Relaxed surfaces of PbO2 (Pbcn)

Miller indices refer to the conventional cell with roughly a = 4.9 Å, b = 6.0 Å, c = 5.5 Å. A slab's termination, or an adsorbate's site, needn't be the most stable one. Unless it was free, the lattice is the bulk crystal's, which may come from another functional.

A (121) slab (32 O and 16 Pb atoms), relaxed in RPBE with the first 30 atoms held:
48
Lattice="7.6207 0 0 -0.7028 9.7792 0 0 0 23.9683" pbc="T T F"
O 7.099 5.198 5.612
O 1.882 8.746 5.727
O 4.739 7.606 5.789
O 0.875 9.581 5.891
Pb 1.47 5.858 6.256
Pb 5.794 6.132 6.932
Pb 3.763 8.841 7.299
O 6.163 0.337 7.819
O 4.046 2.548 7.901
O -0.031 7.191 7.871
Pb -0.007 9.517 8.108
O 0.658 1.979 8.348
O 1.769 4.911 8.313
O 4.327 6.926 8.401
Pb 6.065 2.502 8.632
O 6.336 4.682 8.574
O 2.16 9.452 8.698
Pb 2.419 3.01 9.312
Pb 0.338 5.822 9.763
O -0.082 9.223 10.397
O 3.96 4.232 10.479
Pb 4.148 6.428 10.508
O 1.998 6.976 10.639
O 6.041 1.985 10.722
O 0.877 3.904 10.747
O 4.217 8.692 10.829
O 2.958 1.656 10.989
Pb 2.067 9.24 10.96
O 6.298 6.444 11.071
Pb 6.58 0.066 11.705
Pb 4.465 2.85 12.219
Pb 0.824 3.386 12.834
O 4.046 6.214 12.768
O 0.57 1.208 12.902
O 6.239 3.901 13.135
O 1.873 8.735 13.066
O 5.136 0.959 13.172
Pb 6.209 6.149 13.356
O 2.834 3.329 13.6
O 0.739 5.547 13.644
O 6.238 8.476 13.598
Pb 2.44 6.82 14.173
Pb 0.415 9.537 14.541
Pb 4.741 9.771 15.223
O 5.319 6.061 15.563
O 4.32 6.909 15.733
O 1.47 8.069 15.682
O 7.426 0.675 15.865

A (121) slab with N added as an adsorbate (1 N, 32 O and 16 Pb atoms, net moment 0.5 μB), relaxed in RPBE with the first 30 atoms held:
49
Lattice="7.6207 0 0 -0.7028 9.7792 0 0 0 23.9683" pbc="T T F"
O 7.099 5.198 5.612
O 1.882 8.746 5.727
O 4.739 7.606 5.789
O 0.875 9.581 5.891
Pb 1.47 5.858 6.256
Pb 5.794 6.132 6.932
Pb 3.763 8.841 7.299
O 6.163 0.337 7.819
O 4.046 2.548 7.901
O -0.031 7.191 7.871
Pb -0.007 9.517 8.108
O 0.658 1.979 8.348
O 1.769 4.911 8.313
O 4.327 6.926 8.401
Pb 6.065 2.502 8.632
O 6.336 4.682 8.574
O 2.16 9.452 8.698
Pb 2.419 3.01 9.312
Pb 0.338 5.822 9.763
O -0.082 9.223 10.397
O 3.96 4.232 10.479
Pb 4.148 6.428 10.508
O 1.998 6.976 10.639
O 6.041 1.985 10.722
O 0.877 3.904 10.747
O 4.217 8.692 10.829
O 2.958 1.656 10.989
Pb 2.067 9.24 10.96
O 6.298 6.444 11.071
Pb 6.58 0.066 11.705
Pb 4.497 2.969 12.157
Pb 0.599 3.596 12.826
O 4.04 6.216 12.813
O 1.845 8.898 13.088
O 6.093 4.052 13.2
O 0.312 1.446 13.263
Pb 6.168 6.363 13.352
O 4.742 1.222 13.483
O 0.68 5.707 13.479
O 6.166 8.605 13.52
O 2.644 3.194 13.597
Pb 2.647 1.039 14.116
Pb 2.435 6.941 14.246
Pb 7.05 0.415 15.225
O 6.199 6.276 15.658
O 1.633 0.483 15.81
O 4.976 6.401 16.284
N 4.983 7.685 17.262
O 4.006 7.687 17.903

A (110) slab (16 O and 8 Pb atoms), relaxed in RPBE:
24
Lattice="5.6316 0 0 0 8.0256 0 0 0 20.99" pbc="T T F"
O 2.5 0.108 7.245
O 0.315 4.121 7.245
O 5.224 1.142 7.88
O 3.224 5.155 7.88
Pb 4.315 3.142 8.113
Pb 4.132 7.154 8.113
Pb 1.422 0.71 9.044
O 2.422 2.684 8.963
Pb 1.394 4.723 9.044
O 0.394 6.697 8.963
O 5.225 3.74 10.026
O 3.223 7.753 10.026
O 0.407 1.001 10.964
O 2.409 5.014 10.964
Pb 4.238 0.019 11.946
Pb 4.21 4.031 11.946
O 3.21 2.057 12.027
O 5.237 6.07 12.027
Pb 1.317 1.6 12.877
Pb 1.499 5.612 12.877
O 0.408 3.599 13.11
O 2.408 7.612 13.11
O 5.316 0.62 13.745
O 3.131 4.633 13.745

A (121) slab with C added as an adsorbate (1 C, 32 O and 16 Pb atoms, net moment 0.7 μB), relaxed in RPBE with the first 30 atoms held:
49
Lattice="7.6207 0 0 -0.7028 9.7792 0 0 0 23.9683" pbc="T T F"
O 7.099 5.198 5.612
O 1.882 8.746 5.727
O 4.739 7.606 5.789
O 0.875 9.581 5.891
Pb 1.47 5.858 6.256
Pb 5.794 6.132 6.932
Pb 3.763 8.841 7.299
O 6.163 0.337 7.819
O 4.046 2.548 7.901
O -0.031 7.191 7.871
Pb -0.007 9.517 8.108
O 0.658 1.979 8.348
O 1.769 4.911 8.313
O 4.327 6.926 8.401
Pb 6.065 2.502 8.632
O 6.336 4.682 8.574
O 2.16 9.452 8.698
Pb 2.419 3.01 9.312
Pb 0.338 5.822 9.763
O -0.082 9.223 10.397
O 3.96 4.232 10.479
Pb 4.148 6.428 10.508
O 1.998 6.976 10.639
O 6.041 1.985 10.722
O 0.877 3.904 10.747
O 4.217 8.692 10.829
O 2.958 1.656 10.989
Pb 2.067 9.24 10.96
O 6.298 6.444 11.071
Pb 6.58 0.066 11.705
Pb 4.473 2.783 12.17
Pb 0.664 3.388 12.775
O 0.432 1.299 13.001
O 5.099 0.861 13.149
O 6.094 3.918 13.166
O 4.117 6.528 13.24
O 1.909 8.898 13.166
Pb 6.338 6.195 13.331
O 6.318 8.494 13.524
O 2.815 3.371 13.58
O 0.809 5.384 13.682
Pb 3.879 8.789 14.345
Pb 0.365 9.663 14.575
Pb 2.832 5.308 14.727
O 6.419 6.257 15.879
O 5.31 6.421 16.506
O -0.176 5.179 19.283
C 6.909 6.177 19.594
O 6.38 7.176 19.914

A (121) slab with O added as an adsorbate (33 O and 16 Pb atoms, net moment 0.7 μB), relaxed in RPBE with the first 30 atoms held:
49
Lattice="7.6207 0 0 -0.7028 9.7792 0 0 0 23.9683" pbc="T T F"
O 7.099 5.198 5.612
O 1.882 8.746 5.727
O 4.739 7.606 5.789
O 0.875 9.581 5.891
Pb 1.47 5.858 6.256
Pb 5.794 6.132 6.932
Pb 3.763 8.841 7.299
O 6.163 0.337 7.819
O 4.046 2.548 7.901
O -0.031 7.191 7.871
Pb -0.007 9.517 8.108
O 0.658 1.979 8.348
O 1.769 4.911 8.313
O 4.327 6.926 8.401
Pb 6.065 2.502 8.632
O 6.336 4.682 8.574
O 2.16 9.452 8.698
Pb 2.419 3.01 9.312
Pb 0.338 5.822 9.763
O -0.082 9.223 10.397
O 3.96 4.232 10.479
Pb 4.148 6.428 10.508
O 1.998 6.976 10.639
O 6.041 1.985 10.722
O 0.877 3.904 10.747
O 4.217 8.692 10.829
O 2.958 1.656 10.989
Pb 2.067 9.24 10.96
O 6.298 6.444 11.071
Pb 6.58 0.066 11.705
Pb 4.555 2.849 12.129
O 4.015 6.146 12.833
O 0.516 1.127 12.919
Pb 0.707 3.423 12.909
O 1.853 8.833 13.078
O 5.152 0.991 13.202
O 6.155 4.003 13.186
Pb 6.196 6.22 13.323
O 6.206 8.392 13.589
O 0.706 5.7 13.721
Pb 2.415 6.995 14.167
Pb 0.244 9.526 14.578
O 3.624 3.037 14.659
O 2.397 3.099 15.015
Pb 5.207 0.702 15.445
O 1.52 8.274 15.736
O 5.31 6.115 15.803
O 7.308 0.741 15.924
O 4.109 6.472 16.053

A (121) slab with O added as an adsorbate (33 O and 16 Pb atoms, net moment 2.3 μB), relaxed in RPBE with the first 30 atoms held:
49
Lattice="7.6207 0 0 -0.7028 9.7792 0 0 0 23.9683" pbc="T T F"
O 7.099 5.198 5.612
O 1.882 8.746 5.727
O 4.739 7.606 5.789
O 0.875 9.581 5.891
Pb 1.47 5.858 6.256
Pb 5.794 6.132 6.932
Pb 3.763 8.841 7.299
O 6.163 0.337 7.819
O 4.046 2.548 7.901
O -0.031 7.191 7.871
Pb -0.007 9.517 8.108
O 0.658 1.979 8.348
O 1.769 4.911 8.313
O 4.327 6.926 8.401
Pb 6.065 2.502 8.632
O 6.336 4.682 8.574
O 2.16 9.452 8.698
Pb 2.419 3.01 9.312
Pb 0.338 5.822 9.763
O -0.082 9.223 10.397
O 3.96 4.232 10.479
Pb 4.148 6.428 10.508
O 1.998 6.976 10.639
O 6.041 1.985 10.722
O 0.877 3.904 10.747
O 4.217 8.692 10.829
O 2.958 1.656 10.989
Pb 2.067 9.24 10.96
O 6.298 6.444 11.071
Pb 6.58 0.066 11.705
Pb 4.455 2.806 12.175
O 0.503 1.289 12.844
Pb 0.772 3.395 12.844
O 4.139 6.265 12.842
O 1.638 8.831 13.027
O 5.113 1.003 13.172
O 6.09 3.784 13.283
Pb 6.253 5.949 13.255
O 0.747 5.427 13.594
O 2.763 2.828 13.724
O 5.757 8.726 13.946
Pb 2.559 7.223 14.335
Pb 2.055 0.732 14.517
O 6.639 7.782 14.464
Pb 5.852 0.827 15.363
O 2.864 9.355 15.482
O 0.463 1.257 15.735
O 5.603 4.902 17.318
O 4.727 5.65 17.735

A (121) slab with O added as an adsorbate (33 O and 16 Pb atoms, net moment 0.3 μB), relaxed in RPBE with the first 30 atoms held:
49
Lattice="7.6207 0 0 -0.7028 9.7792 0 0 0 23.9683" pbc="T T F"
O 7.099 5.198 5.612
O 1.882 8.746 5.727
O 4.739 7.606 5.789
O 0.875 9.581 5.891
Pb 1.47 5.858 6.256
Pb 5.794 6.132 6.932
Pb 3.763 8.841 7.299
O 6.163 0.337 7.819
O 4.046 2.548 7.901
O -0.031 7.191 7.871
Pb -0.007 9.517 8.108
O 0.658 1.979 8.348
O 1.769 4.911 8.313
O 4.327 6.926 8.401
Pb 6.065 2.502 8.632
O 6.336 4.682 8.574
O 2.16 9.452 8.698
Pb 2.419 3.01 9.312
Pb 0.338 5.822 9.763
O -0.082 9.223 10.397
O 3.96 4.232 10.479
Pb 4.148 6.428 10.508
O 1.998 6.976 10.639
O 6.041 1.985 10.722
O 0.877 3.904 10.747
O 4.217 8.692 10.829
O 2.958 1.656 10.989
Pb 2.067 9.24 10.96
O 6.298 6.444 11.071
Pb 6.58 0.066 11.705
Pb 4.417 2.917 12.255
Pb 0.753 3.372 12.827
O 3.988 6.166 12.773
O 0.522 1.233 13.05
O 5.081 0.972 13.115
O 1.909 8.785 13.062
O 6.152 3.953 13.181
O 0.683 5.521 13.431
Pb 6.192 6.258 13.414
O 6.29 8.51 13.434
O 2.781 3.449 13.562
Pb 2.322 6.824 13.979
Pb 0.546 9.63 14.737
Pb 5.166 0.053 15.103
O 0.972 7.602 15.433
O 4.176 7.403 15.52
O 3.164 0.624 15.649
O 5.26 6.611 15.561
O 7.1 0.46 15.924

A (121) slab with O added as an adsorbate (33 O and 16 Pb atoms, net moment 0.3 μB), relaxed in RPBE with the first 30 atoms held:
49
Lattice="7.6207 0 0 -0.7028 9.7792 0 0 0 23.9683" pbc="T T F"
O 7.099 5.198 5.612
O 1.882 8.746 5.727
O 4.739 7.606 5.789
O 0.875 9.581 5.891
Pb 1.47 5.858 6.256
Pb 5.794 6.132 6.932
Pb 3.763 8.841 7.299
O 6.163 0.337 7.819
O 4.046 2.548 7.901
O -0.031 7.191 7.871
Pb -0.007 9.517 8.108
O 0.658 1.979 8.348
O 1.769 4.911 8.313
O 4.327 6.926 8.401
Pb 6.065 2.502 8.632
O 6.336 4.682 8.574
O 2.16 9.452 8.698
Pb 2.419 3.01 9.312
Pb 0.338 5.822 9.763
O -0.082 9.223 10.397
O 3.96 4.232 10.479
Pb 4.148 6.428 10.508
O 1.998 6.976 10.639
O 6.041 1.985 10.722
O 0.877 3.904 10.747
O 4.217 8.692 10.829
O 2.958 1.656 10.989
Pb 2.067 9.24 10.96
O 6.298 6.444 11.071
Pb 6.58 0.066 11.705
Pb 4.47 2.836 12.182
O 0.567 1.267 12.845
Pb 0.683 3.402 12.783
O 4.142 6.241 12.871
O 5.202 0.976 13.219
O 6.145 3.888 13.199
Pb 6.279 6.172 13.295
O 2.033 8.809 13.323
O 2.779 3.442 13.613
O 0.755 5.484 13.562
O 6.317 8.499 13.602
Pb 0.514 9.647 14.374
Pb 2.793 5.579 14.529
Pb 4.829 9.616 15.138
O 6.188 6.17 15.792
O 0.023 0.435 15.913
O 5.176 6.754 16.334
O 1.74 8.023 17.844
O 0.966 7.901 18.785

A (121) slab (32 O and 16 Pb atoms), relaxed in RPBE with the first 30 atoms held:
48
Lattice="7.6207 0 0 -0.7028 9.7792 0 0 0 23.9683" pbc="T T F"
O 7.099 5.198 5.612
O 1.882 8.746 5.727
O 4.739 7.606 5.789
O 0.875 9.581 5.891
Pb 1.47 5.858 6.256
Pb 5.794 6.132 6.932
Pb 3.763 8.841 7.299
O 6.163 0.337 7.819
O 4.046 2.548 7.901
O -0.031 7.191 7.871
Pb -0.007 9.517 8.108
O 0.658 1.979 8.348
O 1.769 4.911 8.313
O 4.327 6.926 8.401
Pb 6.065 2.502 8.632
O 6.336 4.682 8.574
O 2.16 9.452 8.698
Pb 2.419 3.01 9.312
Pb 0.338 5.822 9.763
O -0.082 9.223 10.397
O 3.96 4.232 10.479
Pb 4.148 6.428 10.508
O 1.998 6.976 10.639
O 6.041 1.985 10.722
O 0.877 3.904 10.747
O 4.217 8.692 10.829
O 2.958 1.656 10.989
Pb 2.067 9.24 10.96
O 6.298 6.444 11.071
Pb 6.58 0.066 11.705
Pb 4.467 2.85 12.218
Pb 0.825 3.385 12.834
O 4.047 6.217 12.766
O 0.57 1.207 12.903
O 6.24 3.9 13.136
O 1.875 8.737 13.064
O 5.137 0.959 13.17
Pb 6.21 6.15 13.357
O 2.836 3.327 13.599
O 0.741 5.547 13.645
O 6.239 8.477 13.599
Pb 2.443 6.823 14.168
Pb 0.412 9.533 14.54
Pb 5.438 0.01 15.233
O 5.312 6.05 15.553
O 4.319 6.906 15.722
O 1.483 8.073 15.68
O 7.428 0.675 15.867

A (121) slab with CO added as an adsorbate (1 C, 33 O and 16 Pb atoms), relaxed in RPBE with the first 30 atoms held:
50
Lattice="7.6207 0 0 -0.7028 9.7792 0 0 0 23.9683" pbc="T T F"
O 7.099 5.198 5.612
O 1.882 8.746 5.727
O 4.739 7.606 5.789
O 0.875 9.581 5.891
Pb 1.47 5.858 6.256
Pb 5.794 6.132 6.932
Pb 3.763 8.841 7.299
O 6.163 0.337 7.819
O 4.046 2.548 7.901
O -0.031 7.191 7.871
Pb -0.007 9.517 8.108
O 0.658 1.979 8.348
O 1.769 4.911 8.313
O 4.327 6.926 8.401
Pb 6.065 2.502 8.632
O 6.336 4.682 8.574
O 2.16 9.452 8.698
Pb 2.419 3.01 9.312
Pb 0.338 5.822 9.763
O -0.082 9.223 10.397
O 3.96 4.232 10.479
Pb 4.148 6.428 10.508
O 1.998 6.976 10.639
O 6.041 1.985 10.722
O 0.877 3.904 10.747
O 4.217 8.692 10.829
O 2.958 1.656 10.989
Pb 2.067 9.24 10.96
O 6.298 6.444 11.071
Pb 6.58 0.066 11.705
Pb 4.467 2.85 12.219
Pb 0.825 3.386 12.833
O 4.049 6.215 12.765
O 0.572 1.209 12.9
O 6.24 3.902 13.137
O 1.876 8.739 13.067
O 5.137 0.962 13.173
Pb 6.213 6.152 13.354
O 2.835 3.334 13.6
O 0.741 5.545 13.648
O 6.247 8.47 13.586
Pb 2.444 6.823 14.171
Pb 0.408 9.531 14.538
Pb 5.432 0.012 15.24
O 5.313 6.035 15.555
O 4.317 6.887 15.733
O 1.47 8.068 15.682
O 7.432 0.683 15.866
C 4.041 2.664 17.184
O 3.659 3.547 17.789

A (121) slab with CO added as an adsorbate (1 C, 33 O and 16 Pb atoms), relaxed in RPBE with the first 30 atoms held:
50
Lattice="7.6207 0 0 -0.7028 9.7792 0 0 0 23.9683" pbc="T T F"
O 7.099 5.198 5.612
O 1.882 8.746 5.727
O 4.739 7.606 5.789
O 0.875 9.581 5.891
Pb 1.47 5.858 6.256
Pb 5.794 6.132 6.932
Pb 3.763 8.841 7.299
O 6.163 0.337 7.819
O 4.046 2.548 7.901
O -0.031 7.191 7.871
Pb -0.007 9.517 8.108
O 0.658 1.979 8.348
O 1.769 4.911 8.313
O 4.327 6.926 8.401
Pb 6.065 2.502 8.632
O 6.336 4.682 8.574
O 2.16 9.452 8.698
Pb 2.419 3.01 9.312
Pb 0.338 5.822 9.763
O -0.082 9.223 10.397
O 3.96 4.232 10.479
Pb 4.148 6.428 10.508
O 1.998 6.976 10.639
O 6.041 1.985 10.722
O 0.877 3.904 10.747
O 4.217 8.692 10.829
O 2.958 1.656 10.989
Pb 2.067 9.24 10.96
O 6.298 6.444 11.071
Pb 6.58 0.066 11.705
Pb 4.467 2.85 12.218
Pb 0.824 3.386 12.833
O 4.048 6.214 12.767
O 0.572 1.209 12.897
O 6.24 3.901 13.137
O 1.875 8.735 13.065
O 5.137 0.96 13.172
Pb 6.211 6.15 13.357
O 2.834 3.329 13.6
O 0.741 5.547 13.643
O 6.242 8.477 13.597
Pb 2.443 6.821 14.177
Pb 0.418 9.537 14.538
Pb 5.448 0.003 15.232
O 5.317 6.049 15.558
O 4.324 6.905 15.729
O 1.476 8.074 15.682
O 7.437 0.688 15.862
O 3.532 2.595 17.391
C 2.918 3.556 17.435

A (121) slab with CO added as an adsorbate (1 C, 33 O and 16 Pb atoms), relaxed in RPBE with the first 30 atoms held:
50
Lattice="7.6207 0 0 -0.7028 9.7792 0 0 0 23.9683" pbc="T T F"
O 7.099 5.198 5.612
O 1.882 8.746 5.727
O 4.739 7.606 5.789
O 0.875 9.581 5.891
Pb 1.47 5.858 6.256
Pb 5.794 6.132 6.932
Pb 3.763 8.841 7.299
O 6.163 0.337 7.819
O 4.046 2.548 7.901
O -0.031 7.191 7.871
Pb -0.007 9.517 8.108
O 0.658 1.979 8.348
O 1.769 4.911 8.313
O 4.327 6.926 8.401
Pb 6.065 2.502 8.632
O 6.336 4.682 8.574
O 2.16 9.452 8.698
Pb 2.419 3.01 9.312
Pb 0.338 5.822 9.763
O -0.082 9.223 10.397
O 3.96 4.232 10.479
Pb 4.148 6.428 10.508
O 1.998 6.976 10.639
O 6.041 1.985 10.722
O 0.877 3.904 10.747
O 4.217 8.692 10.829
O 2.958 1.656 10.989
Pb 2.067 9.24 10.96
O 6.298 6.444 11.071
Pb 6.58 0.066 11.705
Pb 4.484 2.836 12.14
Pb 0.743 3.449 12.804
O 4.074 6.289 12.816
O 1.848 8.874 13.09
O 5.054 1.009 13.231
O 0.428 1.334 13.222
O 6.141 3.821 13.215
Pb 6.179 6.043 13.422
O 0.741 5.48 13.527
O 2.744 2.963 13.637
Pb 2.417 6.907 14.292
Pb 2.22 0.804 14.376
O -0.35 7.729 14.679
C 6.689 8.747 15.263
O 5.406 8.824 15.322
Pb 5.587 1.367 15.497
O 5.468 5.421 15.775
O -0.176 9.686 15.76
O 3.479 0.803 15.972
O 4.268 5.596 16.158

A (110) slab with O added as an adsorbate (17 O and 8 Pb atoms), relaxed in RPBE with the first 12 atoms held:
25
Lattice="5.6316 0 0 0 8.0256 0 0 0 20.99" pbc="T T F"
O 2.5 0.108 5.995
O 0.315 4.121 5.995
O 5.224 1.142 6.63
O 3.224 5.155 6.63
Pb 4.315 3.142 6.863
Pb 4.132 7.154 6.863
O 2.422 2.684 7.713
O 0.394 6.697 7.713
Pb 1.422 0.71 7.794
Pb 1.394 4.723 7.794
O 5.225 3.74 8.776
O 3.223 7.753 8.776
O 0.33 1.055 9.755
O 2.507 4.896 9.772
O 0.364 6.255 10.474
O 2.99 2.047 10.635
Pb 4.098 0.182 10.687
Pb 4.239 3.817 10.685
O 4.691 6.079 10.911
Pb 1.227 1.509 11.744
O 0.436 3.583 11.898
Pb 1.798 5.453 11.853
O 2.417 7.653 12.058
O 5.123 0.687 12.533
O 3.302 4.299 12.657

A (110) slab with O added as an adsorbate (17 O and 8 Pb atoms, net moment 2 μB), relaxed in RPBE with the first 12 atoms held:
25
Lattice="5.6316 0 0 0 8.0256 0 0 0 20.99" pbc="T T F"
O 2.5 0.108 5.995
O 0.315 4.121 5.995
O 5.224 1.142 6.63
O 3.224 5.155 6.63
Pb 4.315 3.142 6.863
Pb 4.132 7.154 6.863
O 2.422 2.684 7.713
O 0.394 6.697 7.713
Pb 1.422 0.71 7.794
Pb 1.394 4.723 7.794
O 5.225 3.74 8.776
O 3.223 7.753 8.776
O 2.482 4.978 9.697
O 0.601 0.977 9.891
Pb 4.345 0.026 10.536
Pb 4.332 4.028 10.741
O 5.285 6.197 10.998
O 3.603 1.957 11.125
Pb 1.652 5.612 11.626
O 0.505 3.753 11.861
O 2.632 7.508 11.914
Pb 1.584 1.673 12.055
O 3.165 4.416 12.505
O 5.312 6.313 15.317
O 4.971 7.488 15.259

A (110) slab with CO added as an adsorbate (1 C, 17 O and 8 Pb atoms), relaxed in RPBE with the first 12 atoms held:
26
Lattice="5.6316 0 0 0 8.0256 0 0 0 20.99" pbc="T T F"
O 2.5 0.108 5.995
O 0.315 4.121 5.995
O 5.224 1.142 6.63
O 3.224 5.155 6.63
Pb 4.315 3.142 6.863
Pb 4.132 7.154 6.863
O 2.422 2.684 7.713
O 0.394 6.697 7.713
Pb 1.422 0.71 7.794
Pb 1.394 4.723 7.794
O 5.225 3.74 8.776
O 3.223 7.753 8.776
O 0.418 0.999 9.724
O 2.412 5.011 9.711
Pb 4.243 0.029 10.689
Pb 4.213 4.029 10.696
O 3.208 2.059 10.775
O 5.231 6.071 10.778
Pb 1.499 5.615 11.612
Pb 1.326 1.6 11.661
O 0.405 3.602 11.87
O 2.412 7.607 11.861
O 5.304 0.626 12.5
O 3.126 4.633 12.496
C 2.534 2.003 14.392
O 3.058 2.159 15.389

A (121) slab with H added as an adsorbate (1 H, 32 O and 16 Pb atoms, net moment 0.7 μB), relaxed in RPBE with the first 30 atoms held:
49
Lattice="7.6207 0 0 -0.7028 9.7792 0 0 0 23.9683" pbc="T T F"
O 7.099 5.198 5.612
O 1.882 8.746 5.727
O 4.739 7.606 5.789
O 0.875 9.581 5.891
Pb 1.47 5.858 6.256
Pb 5.794 6.132 6.932
Pb 3.763 8.841 7.299
O 6.163 0.337 7.819
O 4.046 2.548 7.901
O -0.031 7.191 7.871
Pb -0.007 9.517 8.108
O 0.658 1.979 8.348
O 1.769 4.911 8.313
O 4.327 6.926 8.401
Pb 6.065 2.502 8.632
O 6.336 4.682 8.574
O 2.16 9.452 8.698
Pb 2.419 3.01 9.312
Pb 0.338 5.822 9.763
O -0.082 9.223 10.397
O 3.96 4.232 10.479
Pb 4.148 6.428 10.508
O 1.998 6.976 10.639
O 6.041 1.985 10.722
O 0.877 3.904 10.747
O 4.217 8.692 10.829
O 2.958 1.656 10.989
Pb 2.067 9.24 10.96
O 6.298 6.444 11.071
Pb 6.58 0.066 11.705
Pb 4.454 2.856 12.22
O 0.573 1.258 12.83
Pb 0.793 3.436 12.831
O 4.139 6.25 12.797
O 5.14 0.952 13.172
O 6.197 3.898 13.163
O 1.838 8.675 13.163
Pb 6.247 6.166 13.28
O 2.808 3.366 13.603
O 0.694 5.566 13.617
O 6.278 8.474 13.667
Pb 2.529 6.684 14.342
Pb 0.464 9.689 14.459
Pb 5.476 0.025 15.213
O 7.48 0.722 15.844
O 5.932 6.037 15.887
O 1.786 8.818 16.003
O 4.889 6.553 16.387
H 1.302 8.912 16.846

A (121) slab with H added as an adsorbate (1 H, 32 O and 16 Pb atoms, net moment 0.8 μB), relaxed in RPBE with the first 30 atoms held:
49
Lattice="7.6207 0 0 -0.7028 9.7792 0 0 0 23.9683" pbc="T T F"
O 7.099 5.198 5.612
O 1.882 8.746 5.727
O 4.739 7.606 5.789
O 0.875 9.581 5.891
Pb 1.47 5.858 6.256
Pb 5.794 6.132 6.932
Pb 3.763 8.841 7.299
O 6.163 0.337 7.819
O 4.046 2.548 7.901
O -0.031 7.191 7.871
Pb -0.007 9.517 8.108
O 0.658 1.979 8.348
O 1.769 4.911 8.313
O 4.327 6.926 8.401
Pb 6.065 2.502 8.632
O 6.336 4.682 8.574
O 2.16 9.452 8.698
Pb 2.419 3.01 9.312
Pb 0.338 5.822 9.763
O -0.082 9.223 10.397
O 3.96 4.232 10.479
Pb 4.148 6.428 10.508
O 1.998 6.976 10.639
O 6.041 1.985 10.722
O 0.877 3.904 10.747
O 4.217 8.692 10.829
O 2.958 1.656 10.989
Pb 2.067 9.24 10.96
O 6.298 6.444 11.071
Pb 6.58 0.066 11.705
Pb 4.484 2.82 12.12
O 0.562 1.296 12.844
Pb 0.563 3.442 12.819
O 4.064 6.255 12.821
O 5.103 0.978 13.141
O 1.729 8.763 13.061
O 6.037 3.938 13.187
Pb 6.17 6.255 13.323
O 2.752 3.224 13.639
O 0.626 5.526 13.688
O 6.203 8.57 13.707
H 2.983 4.075 14.055
Pb 2.356 6.953 14.338
Pb 0.402 9.731 14.576
Pb 5.416 0.202 15.253
O 7.381 1.009 15.772
O 1.552 8.48 15.803
O 5.644 6.043 15.933
O 4.479 6.338 16.321

A (110) slab with H added as an adsorbate (1 H, 16 O and 8 Pb atoms), relaxed in RPBE with the first 12 atoms held:
25
Lattice="5.6316 0 0 0 8.0256 0 0 0 20.99" pbc="T T F"
O 2.5 0.108 5.995
O 0.315 4.121 5.995
O 5.224 1.142 6.63
O 3.224 5.155 6.63
Pb 4.315 3.142 6.863
Pb 4.132 7.154 6.863
O 2.422 2.684 7.713
O 0.394 6.697 7.713
Pb 1.422 0.71 7.794
Pb 1.394 4.723 7.794
O 5.225 3.74 8.776
O 3.223 7.753 8.776
O 0.45 0.956 9.837
O 2.392 4.98 9.777
Pb 4.242 4.049 10.69
Pb 4.242 7.997 10.668
O 3.408 2.018 10.933
O 5.256 6.084 10.898
Pb 1.407 1.647 11.676
Pb 1.549 5.583 11.73
O 0.416 3.57 11.947
O 2.419 7.637 11.936
O 3.18 4.546 12.544
O 5.379 0.546 12.738
H 4.8 1.197 13.179

A (110) slab with H added as an adsorbate (1 H, 16 O and 8 Pb atoms, net moment 0.2 μB), relaxed in RPBE with the first 12 atoms held:
25
Lattice="5.6316 0 0 0 8.0256 0 0 0 20.99" pbc="T T F"
O 2.5 0.108 5.995
O 0.315 4.121 5.995
O 5.224 1.142 6.63
O 3.224 5.155 6.63
Pb 4.315 3.142 6.863
Pb 4.132 7.154 6.863
O 2.422 2.684 7.713
O 0.394 6.697 7.713
Pb 1.422 0.71 7.794
Pb 1.394 4.723 7.794
O 5.225 3.74 8.776
O 3.223 7.753 8.776
O 0.483 0.976 9.778
O 2.273 5.013 9.801
Pb 4.094 4.056 10.597
Pb 4.314 8.018 10.665
O 3.254 2.018 10.786
O 5.193 5.997 10.889
Pb 1.43 1.464 11.703
Pb 1.502 5.68 11.801
O 2.57 7.588 11.981
O 0.269 3.471 12.094
O 5.414 0.512 12.539
O 3.065 4.419 12.5
H 5.396 3.328 12.92

A (110) slab (16 O and 8 Pb atoms), relaxed in RPBE with the first 8 atoms held:
24
Lattice="5.6312 0 0 0 8.0263 0 0 0 22.3126" pbc="T T F"
O 3.227 2.992 9.835
O 5.22 7.005 9.835
O 2.405 0.291 11.156
O 0.411 4.304 11.156
Pb 4.223 3.197 11.79
Pb 4.223 7.21 11.79
O 5.22 1.238 11.944
O 3.227 5.251 11.944
Pb 4.759 1.822 7.132
O 0.235 7.748 7.149
O 3.235 0.245 7.79
O 5.401 4.466 7.779
Pb 4.393 6.346 7.964
O 2.376 5.879 8.728
O 0.661 1.992 8.76
Pb 1.502 8.012 9.074
Pb 1.406 3.996 9.304
Pb 1.351 0.903 13.144
O 0.241 6.793 13.132
O 2.527 2.798 13.155
Pb 1.355 4.794 13.154
O 5.375 3.535 13.731
O 2.952 7.434 14.357
O 2.432 6.362 14.863

A (110) slab (16 O and 8 Pb atoms), relaxed in RPBE with the first 13 atoms held:
24
Lattice="5.6312 0 0 0 8.0263 0 0 0 22.3126" pbc="T T F"
Pb 4.759 1.822 5.882
O 0.235 7.748 5.899
O 3.235 0.245 6.54
O 5.401 4.466 6.529
Pb 4.393 6.346 6.714
O 0.661 1.992 7.51
O 2.376 5.879 7.478
Pb 1.502 8.012 7.824
Pb 1.406 3.996 8.054
O 3.227 2.992 8.585
O 5.22 7.005 8.585
O 2.405 0.291 9.906
O 0.411 4.304 9.906
Pb 4.199 7.194 10.474
Pb 4.133 3.285 10.569
O 5.03 1.226 10.722
O 3.095 5.35 10.695
Pb 1.259 0.914 11.833
O 2.405 2.845 11.906
Pb 1.26 4.828 11.939
O 0.164 6.807 11.865
O 5.225 3.615 12.48
O 2.818 7.464 13.157
O 2.285 6.406 13.667

A (110) slab (16 O and 8 Pb atoms), relaxed in RPBE with the first 13 atoms held:
24
Lattice="5.6312 0 0 0 8.0263 0 0 0 22.3126" pbc="T T F"
O 2.432 6.362 6.199
O 2.952 7.434 6.706
O 5.375 3.535 7.331
Pb 1.351 0.903 7.919
O 2.527 2.798 7.907
Pb 1.355 4.794 7.908
O 0.241 6.793 7.931
O 5.22 1.238 9.119
O 3.227 5.251 9.119
Pb 4.223 3.197 9.273
Pb 4.223 7.21 9.273
O 2.405 0.291 9.906
O 0.411 4.304 9.906
O 5.404 6.991 11.123
O 3.337 3.036 11.246
Pb 1.485 4.03 11.723
Pb 1.6 0.025 11.982
O 0.764 2.027 12.297
O 2.49 5.912 12.267
Pb 4.514 6.373 13.001
O 3.374 0.271 13.198
O 5.517 4.508 13.262
Pb 4.868 1.845 13.922
O 0.347 7.766 13.867
